Relaxed surfaces of BiInK2S4 (P2/c)

Miller indices refer to the conventional cell with roughly a = 7.7 Å, b = 8.0 Å, c = 6.9 Å, beta = 107.4°. A slab's termination, or an adsorbate's site, needn't be the most stable one. Unless it was free, the lattice is the bulk crystal's, which may come from another functional.

A (121) slab (8 Bi, 8 In, 16 K and 32 S atoms), relaxed in r2SCAN+rVV10:
64
Lattice="11.7672 0 0 -0.9409 11.7451 0 0 0 24.8924" pbc="T T F"
K 7.296 8.332 7.82
K 9.994 11.268 7.787
K 1.846 2.456 7.912
S 10.506 2.63 7.891
K 4.547 5.363 7.926
S 3.997 8.603 7.911
S 6.631 11.406 7.853
S 1.46 5.738 7.964
S 4.884 2.1 8.241
Bi 7.757 2.411 8.152
Bi 10.543 5.401 8.155
S 1.486 10.995 8.199
S 10.62 8.262 8.294
S 7.59 5.289 8.386
In 1.511 8.301 8.429
In 4.134 11.144 8.4
S 7.823 2.556 10.76
S 10.41 5.476 10.761
K 10.897 2.278 10.895
In 7.641 5.333 10.938
In 10.393 8.213 10.899
K 7.261 11.102 10.876
Bi 4.937 2.301 11
K 1.835 5.252 11.025
S 7.772 7.965 11.005
K 4.58 8.163 10.983
S 1.331 8.306 10.977
S 10.337 10.854 11.014
Bi 1.326 11.101 10.991
S 4.166 11.224 10.962
S 2.213 2.19 11.282
S 4.996 5.115 11.296
S 7.712 5.158 13.597
S 10.495 8.084 13.61
S 11.377 1.967 13.915
K 8.128 2.111 13.909
S 4.936 2.309 13.887
K 10.873 5.022 13.868
Bi 7.771 7.973 13.892
S 7.601 10.795 13.93
Bi 10.442 10.918 13.902
S 1.43 11.165 13.878
In 2.315 2.061 13.994
In 5.067 4.941 13.954
K 1.811 7.996 13.997
K 4.506 10.917 14.017
S 2.298 4.797 14.132
S 4.885 7.718 14.132
In 11.198 1.972 16.463
S 5.118 4.985 16.507
In 7.633 10.875 16.492
S 2.088 2.012 16.598
Bi 2.165 4.873 16.737
Bi 4.951 7.862 16.74
S 7.824 8.173 16.651
S 10.282 11.024 16.694
S 11.248 4.536 16.928
S 8.711 1.671 16.982
K 8.161 4.911 16.966
S 2.202 7.643 17.002
K 10.862 7.818 16.98
S 5.136 10.612 17.04
K 5.412 1.942 17.072
K 1.773 10.751 17.105

A (10-1) slab (4 Bi, 4 In, 8 K and 16 S atoms), relaxed in r2SCAN+rVV10:
32
Lattice="8.0407 0 0 0 8.6127 0 0 0 24.8424" pbc="T T F"
S 3.162 4.571 7.794
K 1.001 7.147 7.831
K 5.03 7.092 7.824
S 6.95 4.616 7.967
Bi 1.048 2.88 8.132
S 6.85 0.966 8.197
S 3.177 0.933 8.366
In 5.037 2.903 8.422
S 1.125 2.847 10.735
K 3.058 5.277 10.835
In 3.055 0.871 10.936
Bi 7.008 0.878 10.932
S 4.942 2.814 10.958
K 7.054 5.243 10.995
S 1.097 7.678 10.97
S 5.009 7.649 11.248
S 3.032 0.964 13.595
K 0.987 3.369 13.847
S 6.943 0.934 13.872
S 3.099 5.799 13.884
Bi 1.033 7.735 13.91
In 4.986 7.742 13.906
K 4.983 3.336 14.008
S 6.916 5.766 14.107
In 3.004 5.71 16.421
S 4.864 7.68 16.476
S 1.191 7.647 16.646
Bi 6.993 5.733 16.71
S 1.091 3.996 16.876
K 3.01 1.521 17.019
K 7.04 1.466 17.011
S 4.879 4.041 17.049

A (010) slab (4 Bi, 4 In, 8 K and 16 S atoms), relaxed in r2SCAN+rVV10:
32
Lattice="6.9011 0 0 -2.3289 7.2989 0 0 0 29.7906" pbc="T T F"
K 4.011 3.649 7.471
S -0.242 1.284 7.679
S 1.364 6.015 7.679
In 1.725 0 8.407
Bi 5.176 0 9.606
K 0.561 3.649 9.723
S 2.956 1.713 9.805
S 5.066 5.586 9.805
Bi 1.725 0 12.041
S 6.268 1.518 11.978
K 4.011 3.649 11.963
S 1.755 5.781 11.978
In 5.176 0 13.801
K 0.561 3.649 13.88
S 2.888 1.437 13.998
S -1.766 5.861 13.998
S 6.339 1.437 15.793
S 1.684 5.861 15.793
K 4.011 3.649 15.91
In 1.725 0 15.99
Bi 5.176 0 17.749
S 2.817 1.518 17.812
K 0.561 3.649 17.827
S -1.696 5.781 17.812
S -0.494 1.713 19.986
S 1.616 5.586 19.986
K 4.011 3.649 20.068
Bi 1.725 0 20.185
In 5.176 0 21.383
S 3.209 1.284 22.111
S 4.814 6.015 22.111
K 0.561 3.649 22.32

A (011) slab (4 Bi, 4 In, 8 K and 16 S atoms), relaxed in r2SCAN+rVV10:
32
Lattice="7.6614 0 0 2.0978 10.3865 0 0 0 24.5538" pbc="T T F"
K 3.486 4.367 7.619
S 9.116 7.524 7.633
S 5.192 1.459 7.734
In 7.967 9.583 8.377
K 2.229 0.752 8.824
S 0.78 3.591 8.961
Bi 7.332 6.036 9.108
S 5.968 8.587 9.505
Bi 6.161 2.347 10.254
K 3.242 7.491 10.28
S 4.966 4.899 10.451
S 9.298 10.121 10.471
S 8.155 6.587 11.536
K 2.228 3.834 11.63
S 3.973 1.168 11.667
In 7.112 9.171 11.778
In 6.113 5.342 12.776
K 1.238 0.292 12.924
S 7.154 2.958 12.886
S 5.07 7.926 13.018
S 3.927 4.391 14.083
S 8.259 9.614 14.103
Bi 4.966 1.78 14.3
K 2.321 7.021 14.274
S 7.257 5.926 15.049
Bi 5.893 8.477 15.446
S 2.686 0.535 15.592
K 1.237 3.374 15.73
In 5.258 4.93 16.177
S 5.935 2.668 16.82
S 4.109 6.989 16.921
K 2.078 10.145 16.935
